Relaxed structures from a DFT study of interstitial H near the interface of Al2O3 on 4H-SiC(0001)

They can include metastable forms and reference structures, such as a clean host or a free molecule. Learned potentials proposed many of the starting structures, and made any amorphous part.

A periodic cell (Al50C75H5O81Si75, net moment 1 μB), relaxed in HSE06:
286
Lattice="11.0974 0 0 -0.4268 11.0892 0 0.2194 0.2714 24.2736" pbc="T T T"
C 8.166 0.788 0.126
C 10.316 3.074 0.225
C 7.304 3.738 0.217
C 4.273 4.429 0.181
C 6.476 6.647 0.227
C 0.427 8.199 0.208
C 5.577 9.618 0.184
C 0.046 0.082 0.288
C 5.164 1.509 0.321
C 3.42 7.508 0.278
C 8.67 8.904 0.252
C 2.578 10.471 0.272
C 2.205 2.328 0.37
C 1.281 5.227 0.367
C 9.451 5.97 0.43
Si 6.475 0.256 0.809
Si 8.597 2.512 0.796
Si 5.598 3.261 0.849
Si 4.73 6.183 0.77
Si 6.886 8.393 0.793
Si 0.45 1.832 0.884
Si 7.722 5.44 0.907
Si 1.693 7.007 0.867
Si 3.911 9.202 0.904
Si 0.863 9.891 0.883
Si 8.991 10.673 0.858
Si 3.48 1.063 0.986
Si 2.626 4.046 1.001
Si 9.905 7.692 0.991
Si 10.697 4.732 1.057
C 6.461 0.29 2.727
C 8.592 2.515 2.727
C 4.729 6.218 2.706
C 6.902 8.432 2.71
C 3.464 1.051 2.83
C 0.483 1.797 2.778
C 5.595 3.262 2.753
C 2.609 4.016 2.846
C 7.725 5.464 2.792
C 1.742 6.961 2.773
C 9.874 7.7 2.845
C 3.882 9.199 2.777
C 0.905 9.92 2.772
C 9.015 10.661 2.756
C 10.711 4.734 2.887
Si 1.747 0.552 3.418
Si 9.861 1.296 3.394
Si 6.885 2.021 3.367
Si 3.905 2.782 3.436
Si 8.989 4.228 3.434
Si 6.011 4.989 3.389
Si 3.039 5.751 3.409
Si 8.153 7.198 3.408
Si 5.181 7.943 3.35
Si 2.177 8.687 3.404
Si 10.292 9.435 3.418
Si 7.309 10.155 3.377
Si 4.337 10.905 3.414
Si 0.903 3.504 3.461
Si 0.053 6.472 3.462
C 1.753 0.553 5.307
C 9.865 1.297 5.294
C 6.878 2.025 5.274
C 3.898 2.772 5.318
C 0.906 3.504 5.336
C 9.002 4.24 5.319
C 6.019 4.989 5.286
C 3.036 5.721 5.295
C 0.05 6.467 5.336
C 8.155 7.206 5.299
C 5.189 7.948 5.254
C 2.17 8.695 5.29
C 10.292 9.436 5.305
C 7.306 10.159 5.278
C 4.323 10.906 5.299
Si 6.456 0.301 5.913
Si 3.465 1.044 5.926
Si 0.474 1.779 5.938
Si 8.575 2.518 5.926
Si 5.61 3.265 5.919
Si 2.615 4.002 5.939
Si 10.715 4.738 5.945
Si 7.725 5.482 5.923
Si 4.748 6.226 5.923
Si 1.761 6.961 5.946
Si 9.862 7.707 5.928
Si 6.88 8.439 5.917
Si 3.894 9.175 5.921
Si 0.9 9.919 5.931
Si 9.007 10.662 5.918
H 3.48 7.462 6.579
C 6.448 0.299 7.798
C 3.464 1.048 7.808
C 0.48 1.777 7.82
C 8.572 2.52 7.815
C 5.614 3.268 7.806
C 2.616 4.005 7.824
C 10.717 4.735 7.826
C 7.738 5.488 7.805
C 4.762 6.213 7.828
C 1.743 6.947 7.843
C 9.862 7.71 7.805
C 6.87 8.438 7.806
C 3.893 9.196 7.833
C 0.909 9.907 7.816
C 9.006 10.662 7.803
Si 8.141 0.792 8.439
Si 5.178 1.54 8.423
Si 2.192 2.279 8.448
Si 10.282 3.002 8.436
Si 4.33 4.491 8.444
Si 9.441 5.989 8.444
Si 8.576 8.935 8.438
Si 10.722 11.134 8.435
Si 7.314 3.78 8.455
Si 1.326 5.221 8.465
Si 6.467 6.711 8.458
Si 3.465 7.452 8.46
Si 0.468 8.182 8.455
Si 5.602 9.668 8.463
Si 2.608 10.422 8.457
C 8.117 0.785 10.334
C 5.177 1.555 10.295
C 10.27 2.989 10.314
C 4.33 4.489 10.336
C 9.458 6.006 10.315
C 6.468 6.708 10.34
C 0.482 8.168 10.347
C 8.572 8.942 10.315
C 10.727 11.119 10.316
C 2.198 2.284 10.357
C 7.325 3.803 10.37
C 1.328 5.206 10.37
C 3.456 7.447 10.359
C 5.587 9.658 10.367
C 2.608 10.43 10.36
Si 0.473 1.765 10.898
Si 8.555 2.506 10.897
Si 5.625 3.269 10.918
Si 2.627 4.006 10.948
Si 10.686 4.728 10.941
Si 4.765 6.223 10.944
Si 8.997 10.66 10.904
Si 6.403 0.298 10.979
Si 3.49 1.071 10.959
Si 7.787 5.549 11.034
Si 1.751 6.924 10.968
Si 9.856 7.728 10.959
Si 6.875 8.426 10.997
Si 3.877 9.171 10.958
Si 0.905 9.886 10.954
H 0.497 1.718 12.373
H 4.738 6.193 12.434
O 10.569 4.66 12.522
O 9.075 10.739 12.537
O 6.176 0.352 12.608
O 3.637 1.167 12.636
O 8.438 2.443 12.559
O 5.62 3.197 12.59
O 2.787 4.023 12.629
O 1.833 6.878 12.631
O 9.745 7.904 12.611
O 6.911 8.292 12.595
O 3.754 9.266 12.609
O 0.886 9.686 12.597
O 7.997 5.72 12.661
Al 4.244 10.837 13.473
Al 4.035 2.918 13.55
Al 8.112 7.43 13.551
Al 9.563 1.043 13.748
Al 6.91 2.363 13.748
Al 9.364 4.092 13.663
Al 2.01 8.491 13.672
Al 10.161 9.438 13.685
Al 2.554 5.42 13.933
O 10.33 2.611 14.136
O 10.47 11.116 14.412
O 7.958 1.029 14.601
O 5.144 1.962 14.635
O 7.744 3.773 14.584
O 8.698 8.907 14.614
O 2.717 10.139 14.598
O 3.936 4.397 14.729
O 2.874 7.083 14.725
O 0.476 8.783 14.774
O 2.016 1.658 14.893
Al 1.082 11.034 14.876
O 1.269 4.542 14.958
Al 0.705 2.791 15.061
O 9.773 5.211 15.055
O 5.14 10.483 15.141
O 7.639 6.82 15.238
Al 7.964 5.138 15.719
Al 6.682 11.188 15.779
Al 0.145 5.482 15.979
Al 3.814 9.621 16.065
Al 4.74 1.375 16.239
Al 8.152 8.385 16.218
Al 4.44 4.389 16.416
Al 2.836 7.164 16.482
O 10.955 2.392 16.641
O 0.97 6.892 16.615
Al 0.372 8.62 16.601
O 0.577 10.671 16.626
O 6.225 4.375 16.759
O 4.524 8.012 16.824
O 2.304 8.883 16.847
O 6.398 1.385 16.893
O 7.363 10.017 16.894
O 3.465 11.124 17.027
O 4.046 2.77 17.133
O 9.704 8.461 17.153
O 8.886 5.069 17.319
O 3.249 5.535 17.263
Al 0.231 0.944 17.565
O 0.347 4.705 17.636
Al 6.847 2.949 17.695
O 7.288 7.451 17.711
Al 10.037 3.571 17.755
Al 1.916 10.44 17.858
O 8.527 2.63 18.091
Al 5.625 7.785 18.201
O 1.84 1.094 18.384
Al 1.879 5.165 18.414
Al 8.635 6.479 18.36
O 9.653 11.23 18.543
Al 3.275 2.107 18.575
O 0.579 9.062 18.628
Al 7.126 10.314 18.681
O 5.546 9.483 18.889
Al 9.897 9.067 18.977
O 10.628 2.621 19.24
O 2.373 3.55 19.202
O 2.698 9.988 19.348
Al 9.146 1.462 19.4
O 6.16 3.461 19.362
O 9.814 7.239 19.421
O 7.369 0.812 19.549
O 4.597 1.186 19.484
O 5.358 6.461 19.515
O 8.191 9.306 19.614
O 1.695 6.429 19.683
Al 4.307 10.466 19.676
O 8.128 5.514 19.766
Al 1.779 8.418 19.841
Al 6.472 5.118 19.947
Al 1.008 2.837 20.119
Al 5.915 2.051 20.456
O 3.373 8.122 20.617
Al 9.426 6.292 20.925
O 10.206 9.697 20.965
O 1.513 1.368 21.052
Al 4.426 6.887 21.061
O 9.612 1.156 21.203
O 0.678 4.178 21.199
Al 1.504 5.809 21.428
Al 8.514 9.189 21.413
O 4.507 10.32 21.44
Al 11.148 0.263 21.498
O 1.367 9.087 21.525
O 4.418 2.553 21.612
O 3.422 5.468 21.608
O 11.02 6.842 21.733
O 8.277 7.4 21.713
O 7.202 2.339 21.792
O 6.445 5.146 21.784
O 5.725 7.872 21.858
O 9.244 4.696 22.018
Al 3.024 9.326 22.047
O 7.262 10.357 21.972
Al 2.982 1.442 22.134
Al 8.254 0.941 22.383
Al 7.655 3.957 22.524
Al -0.013 8.526 22.529
Al 5.747 9.591 22.493
Al 3.939 4.063 22.624
Al 6.884 6.783 22.573
Al 10.837 4.219 22.742
O 2.756 10.961 23.046
O 0.376 0.342 23.149
O 3.531 8.056 23.141
O 9.355 9.141 23.13
O 2.608 2.813 23.19
O 1.224 5.264 23.228
H 5.358 1.776 23.501
H 9.723 6.287 23.616

A periodic cell (Al50C75H5O81Si75, net moment 1 μB), relaxed in HSE06:
286
Lattice="11.0974 0 0 -0.4268 11.0892 0 0.2194 0.2714 24.2736" pbc="T T T"
C 8.172 0.78 0.123
C 10.322 3.067 0.22
C 7.311 3.729 0.209
C 4.279 4.421 0.175
C 6.482 6.639 0.223
C 0.432 8.193 0.208
C 5.581 9.61 0.182
C 0.051 0.074 0.288
C 5.17 1.498 0.31
C 3.425 7.5 0.273
C 8.674 8.896 0.252
C 2.582 10.464 0.271
C 2.211 2.321 0.369
C 1.288 5.22 0.363
C 9.461 5.963 0.42
Si 6.48 0.247 0.805
Si 8.603 2.504 0.79
Si 5.604 3.249 0.837
Si 4.736 6.175 0.765
Si 6.89 8.384 0.792
Si 0.456 1.825 0.881
Si 7.733 5.433 0.895
Si 1.7 7 0.866
Si 3.915 9.194 0.903
Si 0.869 9.884 0.885
Si 8.996 10.665 0.856
Si 3.486 1.056 0.982
Si 2.633 4.04 0.999
Si 9.91 7.684 0.988
Si 10.705 4.725 1.052
C 6.467 0.279 2.721
C 8.601 2.505 2.72
C 5.603 3.246 2.737
C 4.738 6.207 2.701
C 6.905 8.422 2.71
C 3.471 1.044 2.825
C 0.49 1.79 2.775
C 2.618 4.012 2.845
C 7.741 5.455 2.776
C 1.749 6.954 2.772
C 9.88 7.692 2.84
C 3.888 9.191 2.776
C 0.912 9.912 2.776
C 9.02 10.652 2.753
C 10.721 4.728 2.881
Si 1.755 0.546 3.416
Si 9.869 1.288 3.39
Si 6.894 2.009 3.358
Si 3.914 2.775 3.429
Si 9.001 4.218 3.425
Si 6.03 4.97 3.362
Si 3.047 5.746 3.41
Si 8.159 7.188 3.402
Si 5.185 7.934 3.351
Si 2.184 8.679 3.411
Si 10.296 9.427 3.415
Si 7.314 10.146 3.375
Si 4.342 10.898 3.411
Si 0.912 3.498 3.458
Si 0.06 6.465 3.459
C 6.051 4.957 5.244
C 1.76 0.55 5.301
C 9.874 1.288 5.29
C 6.89 2.007 5.265
C 3.907 2.768 5.312
C 0.918 3.501 5.332
C 9.021 4.228 5.309
C 3.054 5.734 5.305
C 0.06 6.464 5.333
C 8.158 7.196 5.293
C 5.178 7.93 5.263
C 2.186 8.681 5.305
C 10.295 9.428 5.3
C 7.309 10.146 5.274
C 4.326 10.896 5.296
Si 6.46 0.286 5.911
Si 3.469 1.041 5.925
Si 0.482 1.776 5.934
Si 8.585 2.508 5.92
Si 5.626 3.245 5.905
Si 2.627 4.006 5.934
Si 10.73 4.734 5.943
Si 7.745 5.466 5.91
Si 4.792 6.183 5.857
Si 1.769 6.959 5.94
Si 9.864 7.703 5.926
Si 6.877 8.427 5.913
Si 3.898 9.167 5.915
Si 0.901 9.918 5.927
Si 9.011 10.654 5.915
C 4.932 6.053 7.709
C 6.448 0.283 7.798
C 3.457 1.067 7.808
C 0.481 1.787 7.818
C 8.581 2.512 7.808
C 5.637 3.229 7.794
C 2.626 4.015 7.82
C 10.735 4.737 7.826
C 7.779 5.466 7.792
C 1.695 6.95 7.812
C 9.841 7.716 7.803
C 6.862 8.43 7.802
C 3.892 9.242 7.797
C 0.882 9.932 7.802
C 8.998 10.662 7.801
H 4.185 6.775 8.013
Si 8.137 0.789 8.435
Si 5.18 1.522 8.42
Si 2.191 2.293 8.445
Si 10.287 3.008 8.431
Si 7.327 3.767 8.446
Si 4.355 4.436 8.422
Si 9.46 5.987 8.439
Si 6.524 6.689 8.436
Si 8.563 8.937 8.435
Si 10.709 11.148 8.429
Si 1.338 5.233 8.466
Si 0.439 8.21 8.46
Si 5.593 9.658 8.463
Si 2.58 10.444 8.464
Si 2.989 7.912 8.69
C 8.113 0.792 10.331
C 5.172 1.563 10.293
C 10.267 2.996 10.31
C 4.327 4.497 10.313
C 9.451 6.01 10.312
C 6.462 6.714 10.316
C 8.558 8.949 10.314
C 10.719 11.129 10.315
C 2.191 2.302 10.355
C 7.323 3.806 10.362
C 1.324 5.224 10.374
C 3.421 7.484 10.427
C 0.455 8.176 10.36
C 5.575 9.668 10.373
C 2.599 10.456 10.377
Si 0.469 1.774 10.896
Si 8.553 2.512 10.892
Si 5.624 3.279 10.912
Si 2.624 4.022 10.943
Si 10.678 4.733 10.94
Si 4.758 6.232 10.908
Si 8.991 10.666 10.903
Si 6.4 0.313 10.979
Si 3.482 1.095 10.964
Si 7.779 5.551 11.027
Si 1.709 6.933 11.019
Si 9.833 7.734 10.965
Si 6.863 8.43 10.991
Si 3.873 9.214 11.011
Si 0.895 9.895 10.962
H 0.494 1.727 12.371
H 4.737 6.197 12.4
O 10.559 4.663 12.521
O 9.069 10.742 12.538
O 6.182 0.393 12.614
O 3.63 1.201 12.641
O 8.437 2.446 12.554
O 5.617 3.212 12.585
O 2.791 4.047 12.624
O 9.723 7.907 12.618
O 6.893 8.288 12.587
O 3.774 9.318 12.65
O 0.877 9.685 12.607
O 7.981 5.725 12.653
O 1.79 6.876 12.674
Al 4.035 2.939 13.545
Al 4.246 10.894 13.496
Al 8.093 7.433 13.55
Al 9.56 1.045 13.748
Al 6.907 2.354 13.732
Al 9.357 4.091 13.662
Al 1.982 8.503 13.706
Al 10.145 9.44 13.693
Al 2.543 5.432 13.942
O 10.325 2.613 14.134
O 10.461 11.117 14.417
O 7.956 1.031 14.602
O 5.128 1.952 14.625
O 7.736 3.771 14.577
O 8.675 8.916 14.616
O 2.694 10.156 14.618
O 3.932 4.405 14.731
O 2.873 7.098 14.735
O 0.453 8.775 14.788
O 2.003 1.671 14.905
Al 1.069 11.054 14.893
O 1.261 4.55 14.963
Al 0.694 2.802 15.067
O 9.766 5.209 15.055
O 7.631 6.819 15.236
O 5.13 10.504 15.157
Al 7.955 5.135 15.716
Al 6.684 11.195 15.787
Al 0.135 5.488 15.984
Al 3.802 9.63 16.072
Al 4.739 1.374 16.24
Al 8.141 8.385 16.221
Al 4.437 4.394 16.419
Al 2.832 7.17 16.492
O 10.941 2.396 16.642
O 0.966 6.893 16.624
Al 0.362 8.62 16.614
O 0.565 10.678 16.636
O 6.224 4.38 16.758
O 4.517 8.02 16.831
O 6.397 1.395 16.892
O 2.296 8.888 16.856
O 7.358 10.02 16.9
O 3.457 11.132 17.039
O 4.048 2.773 17.131
O 9.694 8.458 17.157
O 8.882 5.071 17.316
O 3.247 5.538 17.265
Al 0.22 0.954 17.576
O 0.342 4.706 17.64
Al 6.843 2.956 17.697
O 7.281 7.452 17.711
Al 10.03 3.575 17.758
Al 1.906 10.446 17.866
O 8.522 2.636 18.101
Al 5.62 7.787 18.205
O 1.832 1.102 18.39
Al 1.876 5.166 18.415
Al 8.632 6.483 18.358
O 9.642 11.228 18.546
Al 3.276 2.107 18.571
O 0.572 9.062 18.63
Al 7.122 10.313 18.687
O 5.542 9.485 18.893
Al 9.891 9.068 18.984
O 10.63 2.613 19.236
O 2.375 3.551 19.199
Al 9.142 1.462 19.405
O 6.155 3.463 19.362
O 9.812 7.238 19.421
O 2.688 9.994 19.355
O 4.596 1.185 19.483
O 5.355 6.462 19.515
O 7.365 0.812 19.552
O 8.185 9.301 19.617
O 1.694 6.43 19.683
Al 4.301 10.466 19.677
O 8.126 5.514 19.763
Al 1.776 8.417 19.842
Al 6.469 5.119 19.946
Al 1.012 2.83 20.114
Al 5.915 2.049 20.454
O 3.374 8.124 20.612
Al 9.426 6.288 20.923
O 10.203 9.697 20.959
O 1.513 1.365 21.055
Al 4.423 6.888 21.062
O 9.612 1.156 21.205
O 0.681 4.173 21.193
Al 1.505 5.805 21.427
Al 8.515 9.184 21.415
O 4.507 10.318 21.441
Al 11.148 0.26 21.499
O 1.365 9.081 21.527
O 4.419 2.55 21.61
O 3.423 5.466 21.605
O 11.021 6.838 21.732
O 8.279 7.395 21.712
O 7.203 2.336 21.789
O 6.447 5.142 21.782
O 5.726 7.87 21.856
O 9.248 4.69 22.011
Al 3.024 9.324 22.046
O 7.264 10.354 21.972
Al 2.984 1.437 22.133
Al 8.254 0.937 22.383
Al 7.659 3.953 22.517
Al -0.01 8.519 22.533
Al 5.748 9.587 22.491
Al 3.94 4.059 22.62
Al 6.885 6.779 22.57
Al 10.841 4.212 22.737
O 2.756 10.956 23.045
O 0.38 0.328 23.149
O 3.532 8.049 23.137
O 9.358 9.133 23.128
O 2.61 2.81 23.188
O 1.229 5.258 23.224
H 5.363 1.758 23.491
H 9.739 6.285 23.606

A periodic cell (Al50C75H5O81Si75, charge -1), relaxed in HSE06:
286
Lattice="11.0974 0 0 -0.4268 11.0892 0 0.2194 0.2714 24.2736" pbc="T T T"
C 8.166 0.788 0.127
C 10.315 3.074 0.227
C 7.303 3.737 0.22
C 4.273 4.426 0.179
C 6.478 6.646 0.227
C 0.429 8.196 0.207
C 8.675 8.903 0.247
C 5.578 9.618 0.182
C 0.046 0.083 0.283
C 5.165 1.508 0.322
C 3.422 7.504 0.271
C 2.578 10.468 0.269
C 2.204 2.324 0.369
C 1.282 5.225 0.368
C 9.451 5.969 0.432
Si 6.473 0.255 0.816
Si 8.596 2.512 0.803
Si 4.731 6.181 0.775
Si 6.891 8.393 0.793
Si 0.449 1.831 0.888
Si 5.597 3.26 0.857
Si 7.721 5.44 0.915
Si 1.697 7.004 0.873
Si 3.912 9.198 0.906
Si 0.862 9.892 0.882
Si 8.992 10.672 0.86
Si 3.481 1.06 0.99
Si 2.625 4.041 1.002
Si 9.907 7.69 0.996
Si 10.698 4.733 1.064
C 6.459 0.288 2.73
C 8.591 2.515 2.729
C 4.729 6.216 2.702
C 6.908 8.433 2.701
C 3.465 1.046 2.83
C 0.482 1.796 2.778
C 5.595 3.263 2.756
C 2.608 4.009 2.838
C 7.724 5.464 2.795
C 1.745 6.959 2.77
C 9.878 7.699 2.846
C 3.883 9.196 2.771
C 0.902 9.922 2.762
C 9.015 10.661 2.754
C 10.712 4.736 2.89
Si 1.747 0.55 3.421
Si 9.861 1.296 3.398
Si 6.882 2.02 3.374
Si 3.905 2.778 3.44
Si 8.989 4.23 3.441
Si 6.007 4.993 3.407
Si 3.039 5.743 3.413
Si 8.156 7.198 3.413
Si 5.188 7.942 3.353
Si 2.174 8.69 3.406
Si 10.293 9.435 3.421
Si 7.309 10.154 3.38
Si 4.334 10.895 3.431
Si 0.904 3.504 3.465
Si 0.062 6.474 3.479
C 5.214 7.952 5.233
C 1.751 0.556 5.307
C 9.864 1.297 5.295
C 6.875 2.023 5.278
C 3.898 2.762 5.319
C 0.904 3.502 5.337
C 9.003 4.242 5.323
C 6.003 5.003 5.297
C 3.032 5.695 5.278
C 0.075 6.474 5.346
C 8.164 7.206 5.302
C 2.152 8.711 5.27
C 10.289 9.438 5.306
C 7.308 10.16 5.279
C 4.316 10.877 5.309
Si 6.443 0.291 5.913
Si 3.472 1.028 5.925
Si 0.475 1.781 5.937
Si 8.573 2.519 5.926
Si 5.607 3.276 5.918
Si 2.617 4 5.933
Si 10.723 4.75 5.945
Si 7.714 5.484 5.924
Si 9.877 7.7 5.928
Si 6.88 8.437 5.912
Si 0.902 9.918 5.926
Si 9.005 10.661 5.919
Si 4.698 6.274 5.952
Si 1.833 6.981 5.973
Si 3.876 9.095 5.955
H 3.476 7.466 6.571
C 6.453 0.299 7.801
C 3.463 1.053 7.811
C 0.481 1.777 7.821
C 8.573 2.519 7.816
C 5.616 3.262 7.809
C 2.618 4.007 7.824
C 10.718 4.732 7.829
C 7.745 5.487 7.808
C 4.783 6.194 7.848
C 9.86 7.712 7.808
C 6.868 8.438 7.808
C 0.911 9.907 7.816
C 9.006 10.662 7.805
C 1.721 6.941 7.861
C 3.9 9.225 7.857
Si 8.141 0.792 8.436
Si 5.179 1.538 8.42
Si 2.195 2.283 8.443
Si 10.283 3.004 8.432
Si 4.337 4.491 8.444
Si 9.445 5.988 8.441
Si 3.468 7.455 8.376
Si 8.573 8.932 8.435
Si 10.725 11.132 8.431
Si 7.315 3.78 8.451
Si 1.326 5.226 8.465
Si 6.467 6.705 8.462
Si 0.469 8.179 8.457
Si 5.598 9.672 8.468
Si 2.613 10.426 8.46
C 8.118 0.786 10.336
C 5.178 1.553 10.297
C 10.271 2.99 10.314
C 4.33 4.485 10.34
C 9.461 6.006 10.318
C 6.473 6.707 10.35
C 3.457 7.447 10.332
C 8.573 8.941 10.317
C 10.726 11.121 10.315
C 2.198 2.284 10.357
C 7.327 3.802 10.371
C 1.33 5.204 10.373
C 0.482 8.173 10.354
C 5.591 9.658 10.378
C 2.605 10.434 10.368
Si 0.473 1.765 10.893
Si 8.556 2.506 10.892
Si 5.626 3.27 10.913
Si 2.628 4.006 10.944
Si 10.692 4.729 10.94
Si 4.756 6.229 10.929
Si 3.872 9.159 10.944
Si 8.998 10.659 10.899
Si 6.403 0.297 10.979
Si 3.489 1.072 10.958
Si 7.79 5.548 11.034
Si 1.765 6.927 10.953
Si 9.86 7.729 10.957
Si 6.876 8.424 11.002
Si 0.905 9.89 10.953
H 0.494 1.717 12.37
H 4.726 6.191 12.424
O 10.577 4.658 12.523
O 9.076 10.739 12.537
O 6.175 0.356 12.614
O 3.639 1.172 12.64
O 8.44 2.444 12.56
O 5.627 3.199 12.589
O 2.788 4.02 12.63
O 1.841 6.878 12.626
O 9.748 7.904 12.615
O 6.918 8.288 12.602
O 3.741 9.26 12.607
O 0.881 9.699 12.603
O 8.012 5.706 12.668
Al 4.045 2.927 13.541
Al 8.121 7.426 13.549
Al 4.238 10.834 13.463
Al 9.559 1.049 13.741
Al 6.908 2.362 13.743
Al 9.357 4.1 13.651
Al 2.024 8.496 13.653
Al 10.159 9.445 13.676
Al 2.555 5.428 13.915
O 10.323 2.617 14.138
O 10.456 11.119 14.421
O 7.957 1.031 14.602
O 5.145 1.976 14.64
O 7.743 3.772 14.588
O 8.704 8.904 14.617
O 2.721 10.14 14.6
O 3.938 4.404 14.726
O 2.877 7.087 14.723
O 0.484 8.801 14.774
O 2.003 1.643 14.903
Al 1.071 11.017 14.867
O 1.273 4.54 14.954
Al 0.703 2.788 15.055
O 9.773 5.214 15.053
O 5.136 10.492 15.144
O 7.64 6.82 15.24
Al 7.97 5.139 15.714
Al 6.681 11.191 15.779
Al 0.149 5.48 15.971
Al 3.811 9.623 16.063
Al 4.737 1.373 16.234
Al 8.152 8.385 16.217
Al 4.436 4.388 16.412
Al 2.833 7.164 16.477
O 10.952 2.396 16.642
O 0.966 6.894 16.606
Al 0.37 8.623 16.596
O 0.572 10.663 16.628
O 6.218 4.376 16.765
O 4.523 8.012 16.825
O 6.394 1.385 16.895
O 2.305 8.882 16.851
O 7.362 10.018 16.892
O 3.463 11.124 17.031
O 4.041 2.769 17.131
O 9.703 8.46 17.156
O 8.884 5.071 17.318
O 3.246 5.536 17.263
Al 0.228 0.942 17.554
O 0.346 4.709 17.634
Al 6.841 2.95 17.695
O 7.285 7.452 17.713
Al 10.035 3.574 17.753
Al 1.913 10.439 17.858
O 8.523 2.635 18.089
Al 5.623 7.785 18.204
O 1.834 1.094 18.378
Al 1.878 5.165 18.414
Al 8.633 6.48 18.359
O 9.648 11.238 18.537
Al 3.27 2.104 18.571
O 0.579 9.059 18.629
Al 7.126 10.315 18.679
O 5.545 9.485 18.888
Al 9.898 9.065 18.982
O 10.621 2.632 19.243
O 2.37 3.549 19.2
Al 9.143 1.466 19.399
O 6.157 3.463 19.364
O 9.813 7.236 19.422
O 2.693 9.994 19.352
O 7.369 0.813 19.545
O 4.595 1.186 19.482
O 5.356 6.463 19.519
O 8.19 9.304 19.611
O 1.694 6.427 19.685
Al 4.305 10.466 19.677
O 8.126 5.515 19.764
Al 1.779 8.417 19.842
Al 6.469 5.12 19.95
Al 1.004 2.838 20.119
Al 5.908 2.055 20.461
O 3.378 8.125 20.608
Al 9.424 6.289 20.927
O 10.206 9.704 20.948
O 1.511 1.368 21.046
Al 4.424 6.891 21.073
O 9.608 1.159 21.2
O 0.676 4.177 21.2
Al 1.503 5.807 21.432
Al 8.519 9.19 21.413
O 4.51 10.319 21.439
Al 11.144 0.265 21.495
O 1.366 9.078 21.526
O 4.414 2.553 21.61
O 3.421 5.466 21.607
O 11.018 6.84 21.732
O 8.278 7.402 21.711
O 7.2 2.341 21.791
O 6.446 5.148 21.784
O 5.73 7.875 21.857
O 9.243 4.696 22.016
Al 3.025 9.326 22.048
O 7.266 10.359 21.968
Al 2.977 1.44 22.135
Al 8.254 0.943 22.389
Al 7.654 3.958 22.53
Al -0.006 8.516 22.541
Al 5.751 9.594 22.496
Al 3.937 4.061 22.63
Al 6.886 6.785 22.577
Al 10.836 4.219 22.748
O 2.753 10.959 23.039
O 0.373 0.356 23.143
O 3.53 8.043 23.13
O 9.364 9.143 23.122
O 2.603 2.812 23.186
O 1.224 5.265 23.227
H 5.361 1.775 23.503
H 9.719 6.287 23.618
